Relaxed structures from a DFT study of gaseous MoF; name: molybdenum monofluoride

They can include metastable forms and fragments. An ion may have rearranged or come apart. Learned potentials proposed many of the starting structures.

The neutral form of MoF (1 F and 1 Mo atoms, sextet), relaxed in ωB97X-D3(BJ):
2
pbc="F F F"
Mo 0.938 0.036 0.137
F -0.938 -0.036 -0.137

The cation of MoF (1 F and 1 Mo atoms, charge +1, quintet), relaxed in ωB97X-D3(BJ):
2
pbc="F F F"
Mo 0.906 0.017 0.136
F -0.906 -0.017 -0.136

The anion of MoF (1 F and 1 Mo atoms, charge -1, quintet), relaxed in ωB97X-D3(BJ):
2
pbc="F F F"
Mo 0.962 0.019 0.144
F -0.962 -0.019 -0.144
